Relaxed surfaces of SbPb3Te2 (P-3m1)

Miller indices refer to the conventional cell with roughly a = 4.5 Å, c = 11.1 Å. A slab's termination, or an adsorbate's site, needn't be the most stable one. Unless it was free, the lattice is the bulk crystal's, which may come from another functional.

A (11-23) slab (36 Pb, 12 Sb and 24 Te atoms), relaxed in r2SCAN+rVV10 with the first 30 atoms held:
72
Lattice="13.6666 0 0 -4.465 14.9717 0 0 0 26.1395" pbc="T T F"
Pb 2.368 4.782 11.139
Pb 11.373 4.75 11.072
Pb 9.14 12.236 11.072
Pb 0.136 12.268 11.139
Pb 7.03 4.814 11.206
Pb 4.798 12.3 11.206
Te 0.088 2.743 12.103
Te 4.649 2.745 12.106
Sb 9.202 2.744 12.104
Te -2.145 10.229 12.103
Te 2.416 10.231 12.106
Sb 6.969 10.23 12.104
Pb 11.373 0.675 13.003
Pb 9.14 8.16 13.003
Pb 2.368 0.706 13.07
Pb 7.03 0.738 13.137
Pb 0.136 8.192 13.07
Pb 4.798 8.224 13.137
Te 2.416 6.155 14.037
Sb 6.969 6.154 14.035
Te 11.522 6.153 14.034
Te 0.184 13.641 14.037
Sb 4.737 13.64 14.035
Te 9.29 13.639 14.034
Pb 9.14 4.085 14.934
Pb 6.908 11.57 14.934
Pb 0.136 4.116 15.001
Pb -2.097 11.602 15.001
Pb 4.798 4.148 15.068
Pb 2.565 11.634 15.068
Pb -2.201 12.826 7.412
Pb 4.674 5.514 7.491
Pb 6.995 12.833 7.568
Te 6.944 3.568 8.079
Sb 9.502 4.826 8.117
Te 2.506 3.62 8.214
Te 0.053 11.048 8.214
Te 4.726 11.023 8.229
Sb 9.266 10.983 8.211
Pb 4.599 1.524 9.322
Pb -2.101 9.024 9.293
Pb 6.918 9.101 9.309
Pb 0.044 1.459 9.374
Pb 2.337 8.965 9.363
Pb 9.146 1.342 9.476
Sb 9.174 6.814 9.994
Te -2.165 14.471 10.009
Te 4.639 6.904 10.143
Te 0.126 6.888 10.203
Sb 7.038 14.414 10.16
Te 2.428 14.374 10.289
Te 2.379 2.011 15.936
Te 9.278 9.496 15.851
Te 11.532 1.994 15.996
Sb 4.668 9.456 15.979
Sb 6.997 2.084 16.145
Te 0.205 9.399 16.13
Pb 7.025 7.556 16.663
Pb -2.094 7.374 16.817
Pb 2.46 7.439 16.766
Pb 0.14 14.846 16.847
Pb 4.788 14.769 16.83
Pb -4.298 14.905 16.777
Te -0.002 5.278 17.926
Te -2.014 12.823 17.926
Te 6.979 12.847 17.91
Sb 2.44 12.887 17.928
Sb 6.668 4.073 18.023
Te 9.226 5.331 18.06
Pb 11.497 3.384 18.649
Pb 4.71 11.037 18.571
Pb 0.24 11.044 18.728

A (01-12) slab (15 Pb, 5 Sb and 10 Te atoms), relaxed in r2SCAN+rVV10:
30
Lattice="4.5101 0 0 0 13.6666 0 0 0 27.3881" pbc="T T F"
Sb 2.255 11.53 7.036
Te 2.255 6.994 7.14
Te 2.255 2.363 7.186
Pb 0 4.539 7.381
Pb 0 9.194 7.424
Pb 0 13.584 7.543
Pb 2.255 11.532 10.123
Te 0 4.578 10.399
Pb 2.255 6.861 10.406
Sb 0 0.017 10.537
Pb 2.255 2.187 10.487
Te 0 9.166 10.47
Pb 0 0.039 13.628
Te 2.255 6.781 13.637
Sb 2.255 2.233 13.694
Pb 0 9.066 13.694
Pb 0 4.426 13.76
Te 2.255 11.35 13.751
Pb 2.255 2.278 16.901
Sb 0 4.448 16.851
Te 0 8.965 16.918
Pb 2.255 11.271 16.982
Te 0 13.554 16.989
Pb 2.255 6.6 17.265
Pb 0 4.547 19.845
Pb 0 8.938 19.964
Pb 0 13.592 20.007
Te 2.255 2.102 20.202
Te 2.255 11.138 20.248
Sb 2.255 6.602 20.352

A (10-13) slab (15 Pb, 5 Sb and 10 Te atoms), relaxed in r2SCAN+rVV10 with the first 11 atoms held:
30
Lattice="4.5101 0 0 2.255 16.219 0 0 0 27.3788" pbc="T T F"
Pb 4.51 5.194 11.523
Sb 4.51 2.11 12.067
Pb 2.255 15.245 12.611
Te 2.255 11.984 12.97
Pb 2.255 8.809 13.417
Te 2.255 5.633 13.865
Pb 2.255 2.372 14.224
Sb 4.51 15.507 14.768
Pb 4.51 12.424 15.312
Te 4.51 9.162 15.67
Pb 4.51 5.987 16.118
Pb 4.51 4.612 7.318
Te 4.51 1.655 7.513
Pb 2.255 14.547 8.071
Te 2.255 11.475 8.331
Pb 2.255 8.294 8.962
Sb 2.255 5.169 9.265
Pb 2.255 1.994 9.696
Te 4.51 14.96 10.058
Pb 4.51 11.747 10.483
Te 4.51 8.546 10.986
Te 4.51 2.834 16.791
Pb 2.255 15.881 17.293
Sb 2.255 12.545 17.587
Te 2.255 6.429 18.426
Pb 4.51 8.757 18.642
Pb 2.255 3.24 18.797
Te 2.255 0.105 19.421
Pb 4.51 13.229 19.649
Sb 2.255 10.723 19.68

A (01-13) slab (15 Pb, 5 Sb and 10 Te atoms), relaxed in r2SCAN+rVV10 with the first 11 atoms held:
30
Lattice="4.5101 0 0 -2.255 16.219 0 0 0 27.3811" pbc="T T F"
Pb 2.255 2.143 11.357
Sb 0 0 11.713
Pb 0 14.076 12.069
Te 2.255 11.755 12.611
Pb 0 9.52 13.063
Te 2.255 7.285 13.516
Pb 0 4.965 14.057
Sb 2.255 2.822 14.414
Pb 0 0.679 14.77
Te 0 14.577 15.312
Pb 2.255 12.342 15.764
Te 2.255 5.832 7.234
Pb 0 3.89 7.857
Te 2.255 1.404 8.096
Pb 2.255 15.551 8.828
Sb 0 13.377 8.951
Pb 2.255 11.277 9.622
Te 0 9.024 9.857
Pb 2.255 6.728 10.243
Te 0 4.509 10.846
Te 0 10.063 16.245
Pb 2.255 7.753 16.932
Sb 0 5.581 17.138
Pb 2.255 3.38 17.363
Te 0 1.142 18.051
Pb 0 15.192 18.275
Te 2.255 12.884 18.93
Pb 0 10.707 19.197
Pb 0 6.454 20.02
Sb 2.255 8.412 19.976

A (01-11) slab (36 Pb, 12 Sb and 24 Te atoms), relaxed in r2SCAN+rVV10 with the first 36 atoms held:
72
Lattice="12.087 0 0 2.5243 13.2926 0 0 0 29.747" pbc="T T F"
Te 5.989 1.158 11.472
Te 6.831 5.589 11.472
Te 7.672 10.02 11.472
Pb 8.568 2.964 12.085
Pb 9.409 7.395 12.085
Pb 10.251 11.825 12.085
Te 10.305 0.338 12.699
Te 11.146 4.769 12.699
Te 11.988 9.2 12.699
Pb 0.911 2.122 13.272
Pb 1.752 6.553 13.272
Pb 2.594 10.984 13.272
Sb 3.366 3.952 13.93
Sb 4.207 8.382 13.93
Sb 5.049 12.813 13.93
Pb 4.979 1.35 14.587
Pb 5.821 5.781 14.587
Pb 6.662 10.212 14.587
Te 7.672 3.134 15.16
Te 8.514 7.565 15.16
Te 9.355 11.995 15.16
Pb 9.409 0.509 15.774
Pb 10.251 4.939 15.774
Pb 11.092 9.37 15.774
Te 11.988 2.314 16.388
Te 12.829 6.745 16.388
Te 13.67 11.176 16.388
Pb 2.594 4.098 16.961
Pb 3.435 8.529 16.961
Pb 4.276 12.96 16.961
Sb 4.207 1.496 17.618
Sb 5.049 5.927 17.618
Sb 5.89 10.358 17.618
Pb 6.662 3.326 18.275
Pb 7.503 7.756 18.275
Pb 8.345 12.187 18.275
Pb 4.43 10.637 7.344
Te 5.901 8.079 7.786
Te 6.706 12.502 7.825
Pb 8.355 9.906 8.51
Pb 6.923 0.908 8.597
Pb 7.775 5.481 8.604
Te 11.112 11.761 8.945
Te 9.414 2.814 8.971
Te 10.201 7.161 8.987
Pb 11.191 0.191 9.807
Pb 12.066 4.587 9.79
Pb 12.947 8.981 9.826
Sb 2.454 6.408 10.226
Sb 3.292 10.843 10.156
Sb 1.625 1.992 10.255
Pb 4.941 8.215 10.795
Pb 5.769 12.706 10.823
Pb 3.991 3.827 10.991
Te 8.627 0.674 18.829
Te 9.55 5.017 18.878
Te 10.293 9.52 18.951
Pb 11.268 2.367 19.335
Pb 12.164 6.93 19.347
Pb 12.845 11.327 19.563
Te 1.688 4.25 20.194
Te 2.522 8.735 20.296
Te 3.439 13.11 20.275
Pb 3.415 1.564 20.527
Pb 4.097 6.042 20.455
Pb 5.083 10.599 20.51
Sb 8.094 5.893 21.123
Sb 7.696 12.291 21.337
Sb 6.305 3.854 21.414
Pb 7.492 0.824 21.641
Pb 9.638 10.058 21.92
Te 11.866 11.933 22.533

A (10-10) slab (36 Pb, 12 Sb and 24 Te atoms), relaxed in r2SCAN+rVV10 with the first 36 atoms held:
72
Lattice="12.087 0 0 -5.0485 12.553 0 0 0 31.3452" pbc="T T F"
Pb 9.632 1.443 12.418
Te 2.624 3.486 12.418
Pb 7.949 5.628 12.418
Te 0.941 7.67 12.418
Pb 6.266 9.812 12.418
Te -0.742 11.854 12.418
Sb 0 0 13.72
Pb 5.202 2.092 13.72
Sb -1.683 4.184 13.72
Pb 3.519 6.276 13.72
Sb -3.366 8.369 13.72
Pb 1.836 10.461 13.72
Te 7.78 0.699 15.022
Pb 0.772 2.741 15.022
Te 6.098 4.883 15.022
Pb -0.911 6.925 15.022
Te 4.415 9.067 15.022
Pb -2.594 11.11 15.022
Te 3.465 1.394 16.324
Pb 8.791 3.535 16.324
Te 1.782 5.578 16.324
Pb 7.108 7.72 16.324
Te 0.099 9.762 16.324
Pb 5.425 11.904 16.324
Pb 6.044 0 17.626
Sb -0.841 2.092 17.626
Pb 4.361 4.184 17.626
Sb -2.524 6.276 17.626
Pb 2.678 8.369 17.626
Sb -4.207 10.461 17.626
Pb 1.614 0.649 18.927
Te 6.939 2.791 18.927
Pb -0.069 4.833 18.927
Te 5.256 6.975 18.927
Pb -1.752 9.018 18.927
Te 3.573 11.159 18.927
Te 7.768 0.748 7.135
Pb -2.423 11.016 7.403
Te 3.225 1.231 8.365
Te -0.047 9.545 8.406
Pb 8.612 3.217 8.526
Pb 5.096 12.03 8.573
Sb 7.608 7.318 9.447
Pb 0.811 12.45 9.476
Sb 7.718 10.132 9.617
Sb 11.144 2.057 9.758
Pb 4.267 3.927 9.842
Pb 2.499 8.452 9.904
Te 5.206 6.9 10.903
Te 6.767 2.746 10.972
Te 3.469 11.073 10.988
Pb 1.643 0.648 11.103
Pb -1.713 9.206 11.13
Pb -0.022 4.676 11.254
Pb 7.902 5.785 20.092
Pb 9.593 1.255 20.216
Pb 6.237 9.813 20.242
Te 2.674 3.561 20.442
Te 1.113 7.715 20.374
Te -0.637 11.941 20.358
Pb 5.381 2.009 21.441
Pb 3.613 6.534 21.503
Sb -3.264 8.404 21.588
Sb 0.162 0.329 21.728
Sb 0.272 3.143 21.898
Pb 2.02 10.563 21.869
Pb -0.732 7.244 22.819
Pb -2.265 10.983 22.773
Te 7.927 0.915 22.939
Te 4.655 9.23 22.98
Pb 5.254 11.998 23.943
Te 0.112 9.712 24.21
